Relaxed structures from a DFT study of these cases:
- tetrakis(ethylmethylamido)hafnium adsorbed on a full inhibitor layer of ethanol (bound by EtOH → C2H5O* + ½ H2; 4.7 per nm²) on bare Cu(111)
- the reaction Hf(NEtMe)4 → Hf(NEtMe)3* + NEtMe* (Hf(NEtMe)4 = tetrakis(ethylmethylamido)hafnium) at a full inhibitor layer of ethanol (bound by EtOH → C2H5O* + ½ H2; 4.7 per nm²) on bare Cu(111)
- the reaction [C2H5O]* + Hf(NEtMe)4 → NEtMe* + [C2H5O]Hf(NEtMe)3 (Hf(NEtMe)4 = tetrakis(ethylmethylamido)hafnium) at a full inhibitor layer of ethanol (bound by EtOH → C2H5O* + ½ H2; 4.7 per nm²) on bare Cu(111)
- the reaction Hf(NEtMe)4 → C12H31HfN4* + H* (by C-H scission; Hf(NEtMe)4 = tetrakis(ethylmethylamido)hafnium) at a full inhibitor layer of ethanol (bound by EtOH → C2H5O* + ½ H2; 4.7 per nm²) on bare Cu(111)
- tetrakis(ethylmethylamido)hafnium adsorbed on a full inhibitor layer of ethanol (bound by EtOH → C2H5O* + ½ H2; 4.7 per nm²), less one molecule per cell, on bare Cu(111)
- the reaction Hf(NEtMe)4 → Hf(NEtMe)3* + NEtMe* (Hf(NEtMe)4 = tetrakis(ethylmethylamido)hafnium) at a full inhibitor layer of ethanol (bound by EtOH → C2H5O* + ½ H2; 4.7 per nm²), less one molecule per cell, on bare Cu(111)
- the reaction [C2H5O]* + Hf(NEtMe)4 → NEtMe* + [C2H5O]Hf(NEtMe)3 (Hf(NEtMe)4 = tetrakis(ethylmethylamido)hafnium) at a full inhibitor layer of ethanol (bound by EtOH → C2H5O* + ½ H2; 4.7 per nm²), less one molecule per cell, on bare Cu(111)
- the reaction Hf(NEtMe)4 → C12H31HfN4* + H* (by C-H scission; Hf(NEtMe)4 = tetrakis(ethylmethylamido)hafnium) at a full inhibitor layer of ethanol (bound by EtOH → C2H5O* + ½ H2; 4.7 per nm²), less one molecule per cell, on bare Cu(111)

They can include metastable forms and reference structures, such as a clean host or a free molecule. Learned potentials proposed many of the starting structures, and made any amorphous part.

A slab (C26Cu108H67HfN4O7), relaxed in r2SCAN+rVV10 with the first 54 atoms held:
213
Lattice="13.0813 0 0 -6.5407 11.3288 0 0 0 30" pbc="T T F"
Cu 2.907 0 6
Cu 7.267 0 6
Cu 11.628 0 6
Cu 0.727 1.259 6
Cu 5.087 1.259 6
Cu 9.448 1.259 6
Cu -1.454 2.518 6
Cu 2.907 2.518 6
Cu 7.267 2.518 6
Cu 0.727 3.776 6
Cu 5.087 3.776 6
Cu 9.448 3.776 6
Cu -1.454 5.035 6
Cu 2.907 5.035 6
Cu 7.267 5.035 6
Cu -3.634 6.294 6
Cu 0.727 6.294 6
Cu 5.087 6.294 6
Cu -1.454 7.553 6
Cu 2.907 7.553 6
Cu 7.267 7.553 6
Cu -3.634 8.811 6
Cu 0.727 8.811 6
Cu 5.087 8.811 6
Cu -5.814 10.07 6
Cu -1.453 10.07 6
Cu 2.907 10.07 6
Cu 1.454 0 8.056
Cu 5.814 0 8.056
Cu 10.174 0 8.056
Cu -0.727 1.259 8.056
Cu 3.634 1.259 8.056
Cu 7.994 1.259 8.056
Cu 1.454 2.518 8.056
Cu 5.814 2.518 8.056
Cu 10.174 2.518 8.056
Cu -0.727 3.776 8.056
Cu 3.634 3.776 8.056
Cu 7.994 3.776 8.056
Cu -2.907 5.035 8.056
Cu 1.454 5.035 8.056
Cu 5.814 5.035 8.056
Cu -0.727 6.294 8.056
Cu 3.634 6.294 8.056
Cu 7.994 6.294 8.056
Cu -2.907 7.553 8.056
Cu 1.454 7.553 8.056
Cu 5.814 7.553 8.056
Cu -5.087 8.811 8.056
Cu -0.727 8.811 8.056
Cu 3.634 8.811 8.056
Cu -2.907 10.07 8.056
Cu 1.454 10.07 8.056
Cu 5.814 10.07 8.056
Cu 2.175 1.241 10.068
Cu 6.527 1.231 10.119
Cu 10.888 1.237 10.118
Cu -0.018 2.521 10.093
Cu 4.359 2.492 10.077
Cu 8.724 2.515 10.068
Cu 2.176 3.762 10.101
Cu 6.551 3.76 10.1
Cu 10.884 3.768 10.082
Cu -0.017 5.025 10.098
Cu 4.336 5.032 10.123
Cu 8.71 5.023 10.146
Cu -2.19 6.282 10.102
Cu 2.17 6.278 10.112
Cu 6.526 6.276 10.083
Cu -0.002 7.54 10.137
Cu 4.363 7.538 10.137
Cu 8.714 7.541 10.093
Cu -2.176 8.809 10.088
Cu 2.175 8.796 10.097
Cu 6.521 8.786 10.118
Cu 4.345 10.043 10.115
Cu -4.364 10.062 10.136
Cu 0.005 10.075 10.083
Cu -2.184 11.324 10.102
Cu 2.156 11.288 10.118
Cu 6.52 11.296 10.066
Cu 0.698 1.25 12.034
Cu 11.579 0.041 12.138
Cu 9.404 1.225 12.111
Cu 2.883 2.521 12.089
Cu 7.263 2.497 12.138
Cu 11.621 2.478 12.127
Cu 0.698 3.707 12.12
Cu 5.094 3.75 12.076
Cu -1.46 5.023 12.117
Cu 9.427 6.245 12.144
Cu -1.421 7.543 12.135
Cu 2.864 7.491 12.124
Cu 7.286 7.549 12.099
Cu -3.623 8.838 12.127
Cu 0.693 8.833 12.125
Cu -5.755 10.059 12.133
Cu -1.424 10.103 12.097
Cu -3.667 11.292 12.149
Cu 5.115 1.295 12.176
Cu 9.405 3.747 12.163
Cu 2.954 4.99 12.19
Cu 7.251 4.965 12.172
Cu 5.052 6.231 12.185
Cu 0.682 6.32 12.168
Cu 5.064 8.732 12.193
Cu 2.862 10.084 12.17
Cu 0.686 11.297 12.317
H 8.051 1.34 13.094
O 3.552 1.256 13.521
O 1.385 4.983 13.52
O -2.876 7.554 13.524
O 5.86 10.105 13.451
O 10.86 3.668 13.567
O 6.629 6.356 13.55
O 3.239 8.729 13.605
C -0.073 10.22 14.002
H 0.238 9.181 14.203
H -1.17 10.203 14.16
H -0.925 5.486 14.719
H 10.527 2.048 14.783
H 3.921 3.578 14.759
H -3.543 9.837 14.821
H -0.239 0.965 14.918
C 3.216 1.561 14.868
H 2.156 1.837 14.913
C 10.773 3.116 14.873
C 1.098 4.785 14.902
H 8.115 6.138 14.945
C 7.024 6.228 14.909
H 3.524 6.441 14.887
C -2.818 7.816 14.92
C 2.83 8.467 14.937
H -4.807 8.619 14.926
C 5.804 10.202 14.86
H 6.711 0.795 15.007
H 6.595 4.131 14.984
H 1.761 8.223 14.963
H 1.627 11.14 14.983
H -5.396 11.198 15.017
H 0.852 3.726 15.061
C 0.543 11.093 15.123
H 8.74 3.695 15.225
H -1.798 8.127 15.184
H 4.757 10.326 15.152
C 0.117 0.021 15.345
H 5.126 2.427 15.344
C -0.049 5.663 15.348
H 0.222 6.718 15.266
C -3.816 8.888 15.294
H 6.156 9.258 15.296
C 4.067 2.691 15.384
H -1.326 3.187 15.357
H 3.348 0.661 15.48
H 1.998 5.002 15.488
H -3.022 6.89 15.468
H 6.753 7.144 15.45
C 3.62 7.323 15.528
H 2.964 9.372 15.543
C 6.378 5.033 15.562
H 5.296 5.153 15.604
H 4.679 7.576 15.593
C 9.718 3.819 15.694
H 9.937 4.886 15.761
H -1.782 10.131 16.216
H 0.106 0.102 16.436
H 10.701 0.525 16.395
H 3.809 2.944 16.417
H -0.318 5.455 16.387
H -3.869 9.034 16.377
H 3.255 7.077 16.53
N 0.275 10.612 16.467
H 6.754 4.895 16.579
H 9.674 3.416 16.709
H 5.066 0.441 16.835
C -1.123 10.728 16.852
H 9.174 1.114 17.031
C 10.12 0.629 17.319
H 5.1 9.723 17.385
H -0.336 7.722 17.53
H 7.212 2.608 17.796
H -1.28 10.353 17.875
N 3.315 10.678 17.949
H 10.648 1.341 17.969
Hf 1.33 10.383 18.197
C 4.491 9.9 18.284
H 0.684 6.54 18.359
C 0.102 7.465 18.496
H 4.157 8.913 18.621
C 7.136 2.854 18.859
H 12.32 0.159 19.041
H 7.626 3.818 19.023
N 0.935 8.548 18.96
H 6.078 2.975 19.098
H -0.723 7.23 19.184
C 5.364 10.531 19.365
N 7.177 0.448 19.542
H 8.846 1.695 19.455
H 6.201 9.875 19.613
C 7.783 1.758 19.709
H 5.138 1.002 19.883
H 2.296 7.371 20.053
C 1.665 8.266 20.187
H -1.01 10.634 20.168
C 5.921 0.323 20.254
H 4.782 10.707 20.273
H 2.365 9.097 20.373
H 7.746 2.052 20.771
H 6.046 0.531 21.328
H 0.116 7.241 21.319
C 0.79 8.092 21.424
H 0.19 8.987 21.594
H 1.405 7.917 22.309

A slab (C14Cu108H35O7), relaxed in r2SCAN+rVV10 with the first 54 atoms held:
164
Lattice="13.0813 0 0 -6.5407 11.3288 0 0 0 25" pbc="T T F"
Cu 2.907 0 6
Cu 7.267 0 6
Cu 11.628 0 6
Cu 0.727 1.259 6
Cu 5.087 1.259 6
Cu 9.448 1.259 6
Cu -1.454 2.518 6
Cu 2.907 2.518 6
Cu 7.267 2.518 6
Cu 0.727 3.776 6
Cu 5.087 3.776 6
Cu 9.448 3.776 6
Cu -1.454 5.035 6
Cu 2.907 5.035 6
Cu 7.267 5.035 6
Cu -3.634 6.294 6
Cu 0.727 6.294 6
Cu 5.087 6.294 6
Cu -1.454 7.553 6
Cu 2.907 7.553 6
Cu 7.267 7.553 6
Cu -3.634 8.811 6
Cu 0.727 8.811 6
Cu 5.087 8.811 6
Cu -5.814 10.07 6
Cu -1.453 10.07 6
Cu 2.907 10.07 6
Cu 1.454 0 8.056
Cu 5.814 0 8.056
Cu 10.174 0 8.056
Cu -0.727 1.259 8.056
Cu 3.634 1.259 8.056
Cu 7.994 1.259 8.056
Cu 1.454 2.518 8.056
Cu 5.814 2.518 8.056
Cu 10.174 2.518 8.056
Cu -0.727 3.776 8.056
Cu 3.634 3.776 8.056
Cu 7.994 3.776 8.056
Cu -2.907 5.035 8.056
Cu 1.454 5.035 8.056
Cu 5.814 5.035 8.056
Cu -0.727 6.294 8.056
Cu 3.634 6.294 8.056
Cu 7.994 6.294 8.056
Cu -2.907 7.553 8.056
Cu 1.454 7.553 8.056
Cu 5.814 7.553 8.056
Cu -5.087 8.811 8.056
Cu -0.727 8.811 8.056
Cu 3.634 8.811 8.056
Cu -2.907 10.07 8.056
Cu 1.454 10.07 8.056
Cu 5.814 10.07 8.056
Cu 4.351 -0.001 10.099
Cu 2.18 1.245 10.08
Cu 10.9 1.243 10.11
Cu 6.514 1.256 10.097
Cu -0.018 2.52 10.099
Cu 4.351 2.497 10.091
Cu 8.721 2.517 10.08
Cu 2.18 3.762 10.106
Cu 6.543 3.779 10.095
Cu 10.886 3.775 10.089
Cu -0.016 5.027 10.107
Cu 4.339 5.037 10.132
Cu -2.192 6.282 10.117
Cu 2.172 6.284 10.125
Cu 6.531 6.276 10.088
Cu -0.01 7.522 10.131
Cu 4.365 7.544 10.148
Cu 8.714 7.542 10.098
Cu -2.19 8.795 10.079
Cu 2.183 8.794 10.085
Cu 6.522 8.798 10.12
Cu 4.349 10.043 10.117
Cu -0.002 10.064 10.066
Cu 2.177 11.299 10.093
Cu 6.524 11.298 10.071
Cu 8.712 5.026 10.152
Cu -4.364 10.063 10.156
Cu 0.708 1.249 12.041
Cu 7.242 0.002 12.12
Cu 11.579 0.042 12.128
Cu 9.396 1.231 12.094
Cu 2.89 2.525 12.121
Cu 7.263 2.488 12.112
Cu 11.624 2.475 12.138
Cu 0.7 3.707 12.113
Cu 5.097 3.741 12.085
Cu -1.463 5.032 12.135
Cu 2.864 7.51 12.146
Cu 7.277 7.563 12.087
Cu -3.63 8.836 12.147
Cu 0.681 8.823 12.085
Cu -1.422 10.071 12.069
Cu 5.152 1.247 12.195
Cu 9.399 3.716 12.18
Cu 7.261 4.948 12.203
Cu 2.961 5.003 12.191
Cu 5.058 6.245 12.189
Cu 9.423 6.228 12.158
Cu 0.679 6.324 12.19
Cu -1.419 7.56 12.163
Cu 5.062 8.769 12.207
Cu -5.759 10.071 12.162
Cu 2.816 10.121 12.16
Cu -3.646 11.286 12.168
O 3.607 1.272 13.521
O 1.407 4.952 13.514
O 6.622 6.368 13.527
O -2.914 7.548 13.535
O 5.85 10.161 13.496
O 10.883 3.677 13.572
O 3.194 8.816 13.589
H -0.096 1.14 14.718
H 1.492 8.631 14.748
H 10.544 2.096 14.847
H 4.268 3.49 14.795
H -3.29 9.895 14.754
C 3.615 1.456 14.931
C 10.704 3.184 14.895
C 1.195 4.694 14.9
H -0.783 5.529 14.921
C 6.866 6.524 14.917
C -2.681 7.849 14.909
C 2.578 8.781 14.866
C 5.759 10.436 14.885
H 5.579 2.324 15.019
H 0.871 3.651 15.018
H 8.618 3.66 14.974
H -1.618 8.086 15.042
H -5.359 11.284 15.036
H 7.95 6.498 15.084
H 4.719 10.693 15.121
H 3.094 6.728 15.158
H 6.506 7.515 15.222
H -4.593 8.799 15.221
C 0.152 0.229 15.276
H 2.595 1.686 15.261
C 4.555 2.57 15.314
H 3.92 0.517 15.408
H 6.531 4.462 15.406
H 2.149 4.8 15.431
H 0.493 6.674 15.356
C -3.531 9.016 15.358
H 6.01 9.526 15.446
H 2.711 9.756 15.354
H -1.457 3.357 15.467
C 0.159 5.639 15.464
H -2.895 6.956 15.509
C 9.522 3.846 15.562
H 9.672 4.926 15.624
H 5.103 5.491 15.578
C 6.184 5.446 15.721
C 3.18 7.673 15.7
H 4.24 7.864 15.88
H 0.085 0.448 16.346
H 4.532 2.758 16.391
H -3.35 9.25 16.411
H -0.02 5.438 16.524
H 9.37 3.455 16.572
H 2.673 7.575 16.663
H 6.4 5.566 16.787

A slab (C26Cu108H67HfN4O7), relaxed in r2SCAN+rVV10 with the first 54 atoms held:
213
Lattice="13.0813 0 0 -6.5407 11.3288 0 0 0 30" pbc="T T F"
Cu 2.907 0 6
Cu 7.267 0 6
Cu 11.628 0 6
Cu 0.727 1.259 6
Cu 5.087 1.259 6
Cu 9.448 1.259 6
Cu -1.454 2.518 6
Cu 2.907 2.518 6
Cu 7.267 2.518 6
Cu 0.727 3.776 6
Cu 5.087 3.776 6
Cu 9.448 3.776 6
Cu -1.454 5.035 6
Cu 2.907 5.035 6
Cu 7.267 5.035 6
Cu -3.634 6.294 6
Cu 0.727 6.294 6
Cu 5.087 6.294 6
Cu -1.454 7.553 6
Cu 2.907 7.553 6
Cu 7.267 7.553 6
Cu -3.634 8.811 6
Cu 0.727 8.811 6
Cu 5.087 8.811 6
Cu -5.814 10.07 6
Cu -1.453 10.07 6
Cu 2.907 10.07 6
Cu 1.454 0 8.056
Cu 5.814 0 8.056
Cu 10.174 0 8.056
Cu -0.727 1.259 8.056
Cu 3.634 1.259 8.056
Cu 7.994 1.259 8.056
Cu 1.454 2.518 8.056
Cu 5.814 2.518 8.056
Cu 10.174 2.518 8.056
Cu -0.727 3.776 8.056
Cu 3.634 3.776 8.056
Cu 7.994 3.776 8.056
Cu -2.907 5.035 8.056
Cu 1.454 5.035 8.056
Cu 5.814 5.035 8.056
Cu -0.727 6.294 8.056
Cu 3.634 6.294 8.056
Cu 7.994 6.294 8.056
Cu -2.907 7.553 8.056
Cu 1.454 7.553 8.056
Cu 5.814 7.553 8.056
Cu -5.087 8.811 8.056
Cu -0.727 8.811 8.056
Cu 3.634 8.811 8.056
Cu -2.907 10.07 8.056
Cu 1.454 10.07 8.056
Cu 5.814 10.07 8.056
Cu 6.533 3.758 10.048
Cu 2.166 8.796 10.049
Cu 8.705 0.003 10.107
Cu 2.16 1.239 10.11
Cu 6.534 1.228 10.128
Cu 10.862 1.228 10.126
Cu -0.001 2.502 10.114
Cu 4.351 2.486 10.08
Cu 8.745 2.503 10.135
Cu 2.182 3.754 10.109
Cu 10.892 3.783 10.099
Cu -0.017 5.024 10.12
Cu 4.337 5.039 10.13
Cu 8.724 5.018 10.085
Cu -2.179 6.294 10.112
Cu 2.157 6.259 10.09
Cu 6.531 6.294 10.085
Cu -0.014 7.521 10.131
Cu 4.365 7.534 10.085
Cu 8.71 7.539 10.132
Cu -2.178 8.801 10.087
Cu 6.537 8.8 10.105
Cu -4.368 10.058 10.127
Cu 0.002 10.087 10.139
Cu 4.373 10.054 10.103
Cu -2.187 11.306 10.11
Cu 6.532 11.317 10.085
Cu 2.912 10.002 12.039
Cu 2.895 2.523 12.112
Cu 11.585 2.504 12.078
Cu 7.235 2.56 12.058
Cu 0.672 3.716 12.13
Cu 5.099 3.766 12.076
Cu 7.236 5.003 12.054
Cu 9.407 6.302 12.107
Cu 2.882 7.536 12.051
Cu -3.661 8.793 12.147
Cu 0.766 8.79 12.097
Cu 5.032 8.81 12.132
Cu 7.271 10.023 12.135
Cu -1.399 10.072 12.146
Cu -3.659 11.282 12.134
Cu 5.038 11.313 12.141
Cu 0.692 1.277 12.166
Cu 5.163 1.251 12.155
Cu 9.398 3.727 12.195
Cu -1.426 5.029 12.159
Cu 2.951 5.01 12.174
Cu 5.061 6.231 12.172
Cu 0.714 6.326 12.209
Cu -1.415 7.538 12.174
Cu 7.297 7.528 12.16
Cu 9.438 1.252 12.301
Cu 0.773 11.288 12.29
O 3.655 1.257 13.5
O 1.467 4.908 13.544
O -2.931 5.084 13.526
O 5.78 7.569 13.529
O 6.528 11.254 13.546
O -2.223 8.855 13.557
N 8.4 0.598 13.887
H 7.184 2.286 14.136
H 2.888 10.088 14.168
H 3.901 3.596 14.632
H 8.188 6.531 14.646
H 2.267 7.205 14.631
H 0.644 9.068 14.653
H -4.05 10.421 14.699
C 2.54 10.959 14.743
C 7.663 1.515 14.762
C 3.673 1.476 14.905
H 11.542 1.633 14.878
H 1.689 3.369 14.883
H -0.689 4.097 14.855
C 1.42 4.432 14.883
C -3.088 5.399 14.901
H 4.18 5.955 14.937
C 5.584 7.575 14.937
C -2.345 9.14 14.946
C 6.21 11.181 14.928
H 7.936 4.811 14.952
H 5.396 2.77 15.052
H -2.466 6.272 15.13
H -4.458 8.747 15.077
H 5.388 10.467 15.061
H 9.957 0.06 15.239
C 4.324 2.799 15.248
H 5.852 5.451 15.18
C 8.547 5.675 15.226
H 4.835 8.338 15.182
H -1.627 9.923 15.217
H 6.844 0.959 15.25
H 2.637 1.45 15.273
H -0.102 7.614 15.276
C -3.754 9.555 15.296
H 4.209 0.65 15.385
H 0.133 1.896 15.386
H 9.349 2.716 15.357
C 5.12 6.222 15.425
H 6.519 7.871 15.429
C 12.367 1.212 15.463
C 0.047 4.609 15.479
H 10.367 4.565 15.507
H 2.175 4.957 15.479
H -0.224 5.663 15.53
H -2.066 8.252 15.524
C 0.671 8.36 15.499
H 1.861 10.59 15.524
H -6.008 10.788 15.477
C 2.026 7.696 15.579
C 8.5 2.211 15.825
H 2.799 8.434 15.798
H 7.896 2.955 16.35
H 4.17 3.056 16.299
H 8.409 5.883 16.291
H 2.048 6.948 16.377
H -3.831 9.813 16.357
H 12.059 1.153 16.512
H 0.003 4.188 16.488
H 4.962 6.227 16.508
H 8.881 1.512 16.572
O 0.351 9.029 16.692
H 5.678 0.918 17.227
H 4.349 9.565 17.321
H -1.957 7.146 17.664
H 3.07 10.73 17.688
H -1.859 5.384 17.829
H 4.128 1.19 18.042
H 0.386 6.4 18.019
C 3.717 9.961 18.133
C 5.206 1.097 18.196
C -1.729 6.332 18.357
H 4.361 7.435 18.454
H 5.572 2.051 18.579
Hf 0.919 9.197 18.552
N 2.916 8.921 18.753
H -1.511 10.366 18.767
H 4.373 10.483 18.843
C -0.299 6.476 18.874
C -1.023 11.279 19.149
H -2.455 6.361 19.171
C 3.694 7.804 19.251
N 0.395 11.001 19.322
H 7.738 1.644 19.373
H -0.055 5.627 19.533
H 3.004 6.988 19.489
N -0.04 7.729 19.571
C 7.676 0.727 19.975
H 5.05 0.144 20.129
H 8.698 0.396 20.175
H 5.259 8.91 20.284
C 4.527 8.128 20.488
H 5.075 7.245 20.825
H -1.762 7.759 20.827
H 7.22 0.998 20.939
C -0.666 7.811 20.875
H 3.882 8.467 21.301
H -0.405 8.756 21.355
H -0.327 6.997 21.531

A slab (C26Cu108H67HfN4O7), relaxed in r2SCAN+rVV10 with the first 54 atoms held:
213
Lattice="13.0813 0 0 -6.5407 11.3288 0 0 0 30" pbc="T T F"
Cu 2.907 0 6
Cu 7.267 0 6
Cu 11.628 0 6
Cu 0.727 1.259 6
Cu 5.087 1.259 6
Cu 9.448 1.259 6
Cu -1.454 2.518 6
Cu 2.907 2.518 6
Cu 7.267 2.518 6
Cu 0.727 3.776 6
Cu 5.087 3.776 6
Cu 9.448 3.776 6
Cu -1.454 5.035 6
Cu 2.907 5.035 6
Cu 7.267 5.035 6
Cu -3.634 6.294 6
Cu 0.727 6.294 6
Cu 5.087 6.294 6
Cu -1.454 7.553 6
Cu 2.907 7.553 6
Cu 7.267 7.553 6
Cu -3.634 8.811 6
Cu 0.727 8.811 6
Cu 5.087 8.811 6
Cu -5.814 10.07 6
Cu -1.453 10.07 6
Cu 2.907 10.07 6
Cu 1.454 0 8.056
Cu 5.814 0 8.056
Cu 10.174 0 8.056
Cu -0.727 1.259 8.056
Cu 3.634 1.259 8.056
Cu 7.994 1.259 8.056
Cu 1.454 2.518 8.056
Cu 5.814 2.518 8.056
Cu 10.174 2.518 8.056
Cu -0.727 3.776 8.056
Cu 3.634 3.776 8.056
Cu 7.994 3.776 8.056
Cu -2.907 5.035 8.056
Cu 1.454 5.035 8.056
Cu 5.814 5.035 8.056
Cu -0.727 6.294 8.056
Cu 3.634 6.294 8.056
Cu 7.994 6.294 8.056
Cu -2.907 7.553 8.056
Cu 1.454 7.553 8.056
Cu 5.814 7.553 8.056
Cu -5.087 8.811 8.056
Cu -0.727 8.811 8.056
Cu 3.634 8.811 8.056
Cu -2.907 10.07 8.056
Cu 1.454 10.07 8.056
Cu 5.814 10.07 8.056
Cu 2.166 1.239 10.115
Cu 6.531 1.225 10.129
Cu 10.86 1.225 10.123
Cu 0 2.506 10.112
Cu 4.348 2.485 10.084
Cu 8.739 2.501 10.131
Cu 2.171 3.744 10.107
Cu 6.529 3.758 10.052
Cu 10.888 3.777 10.094
Cu -0.021 5.022 10.117
Cu 4.358 5.041 10.093
Cu 8.72 5.018 10.091
Cu -2.181 6.288 10.115
Cu 2.148 6.272 10.082
Cu 6.528 6.297 10.09
Cu -0.012 7.512 10.129
Cu 4.365 7.536 10.092
Cu 8.709 7.537 10.137
Cu -2.178 8.797 10.082
Cu 2.17 8.795 10.052
Cu 6.537 8.804 10.108
Cu -4.367 10.061 10.134
Cu 0.002 10.079 10.14
Cu 4.372 10.052 10.108
Cu -2.187 11.307 10.111
Cu 2.162 11.327 10.109
Cu 6.532 11.32 10.085
Cu 2.907 9.992 12.044
Cu 0.699 1.288 12.148
Cu 11.577 2.49 12.063
Cu 2.881 2.568 12.148
Cu 7.224 2.565 12.054
Cu 5.08 3.779 12.076
Cu -1.435 5.009 12.138
Cu 2.926 5.028 12.074
Cu 7.232 5.006 12.059
Cu 9.401 6.3 12.131
Cu 2.879 7.517 12.075
Cu -3.668 8.8 12.149
Cu 0.769 8.77 12.094
Cu 5.03 8.812 12.145
Cu 7.273 10.033 12.143
Cu -1.404 10.068 12.142
Cu -3.65 11.299 12.143
Cu 5.027 11.309 12.145
Cu 5.15 1.255 12.156
Cu 0.699 3.748 12.155
Cu 9.393 3.713 12.197
Cu 5.044 6.225 12.187
Cu 0.757 6.281 12.244
Cu -1.407 7.532 12.152
Cu 7.294 7.528 12.159
Cu 9.419 1.237 12.29
Cu 0.758 11.274 12.293
O 3.656 1.294 13.514
O -2.888 5.07 13.506
O 5.803 7.563 13.524
O -2.216 8.818 13.534
O 6.52 11.298 13.53
O 0.41 4.941 13.738
N 8.359 0.619 13.885
H 7.079 2.271 14.07
H 2.835 10.118 14.213
H 2.822 7.703 14.634
C 7.654 1.591 14.724
H 1.599 3.56 14.709
H -3.886 10.512 14.713
H 11.427 1.669 14.787
H 3.789 3.642 14.756
C 1.254 4.598 14.83
H 2.159 5.223 14.805
H 8.814 6.86 14.765
H 0.679 8.954 14.789
C 2.487 10.998 14.769
C 12.816 0.026 14.928
C 3.678 1.501 14.922
C -2.707 5.412 14.875
H -1.86 6.105 14.949
H 0.387 7.225 14.865
C 5.783 7.541 14.948
C -2.293 9.088 14.931
H 5.347 2.871 15.028
H 9.278 2.963 14.998
H 0.022 2.145 15.069
H 6.147 5.423 15.075
H 4.443 5.871 15.112
H -4.433 8.89 15.115
H -1.509 9.812 15.191
H 5.526 10.594 15.184
H 9.901 0.101 15.271
H 6.906 1.059 15.336
C -0.738 1.405 15.327
H 2.646 1.444 15.297
C 4.289 2.834 15.291
H 6.764 7.858 15.322
H 5.046 8.271 15.301
C -3.653 9.628 15.309
H 4.243 0.684 15.387
H -2.432 4.511 15.437
H 8.297 5.303 15.413
C 9.108 6.032 15.415
C 0.845 8.06 15.412
C 5.437 6.16 15.458
H -2.072 8.172 15.487
H -5.883 11.099 15.462
C 8.544 2.439 15.616
C 2.324 7.814 15.605
H 1.796 10.645 15.551
H 2.786 8.645 16.145
H 7.944 3.181 16.15
H -0.316 4.081 16.217
C 0.561 4.728 16.172
H 2.488 6.902 16.182
H 12.147 1.462 16.402
H 9.073 1.845 16.363
H 4.191 3.016 16.366
H 0.239 5.75 16.371
H 9.24 6.412 16.431
H -3.68 9.898 16.37
H 5.451 6.133 16.552
O 0.203 8.222 16.648
H 1.246 4.425 16.971
H -0.565 10.942 17.014
H 6.181 2.002 17.643
H 4.482 0.212 17.725
H -1.733 6.286 17.659
C -1.009 11.289 17.957
C 6.263 1.223 18.405
H 7.323 1.014 18.564
H 9.238 5.405 18.604
H 2.258 6.85 18.565
H 3.65 7.922 18.59
Hf 0.069 8.485 18.552
C -1.77 6.023 18.724
H -1.409 4.983 18.792
N -0.97 10.195 18.914
H -3.615 7.094 19.096
C -3.221 6.08 19.196
C 2.785 7.588 19.19
H 5.849 1.62 19.333
N -0.868 6.906 19.449
N 1.886 8.707 19.439
H 3.416 10.159 19.597
H -2.854 10.624 19.776
C 2.511 9.817 20.124
C -1.814 10.418 20.072
H -3.315 5.781 20.24
H 3.913 6.023 20.171
H 1.814 10.655 20.178
C 3.289 6.878 20.443
H -1.823 9.53 20.709
H -1.474 11.26 20.688
C -0.674 6.514 20.831
H -0.336 5.469 20.91
H 2.453 6.516 21.043
H 3.892 7.543 21.062
H 2.808 9.569 21.151
H 0.086 7.145 21.297
H -1.588 6.607 21.433
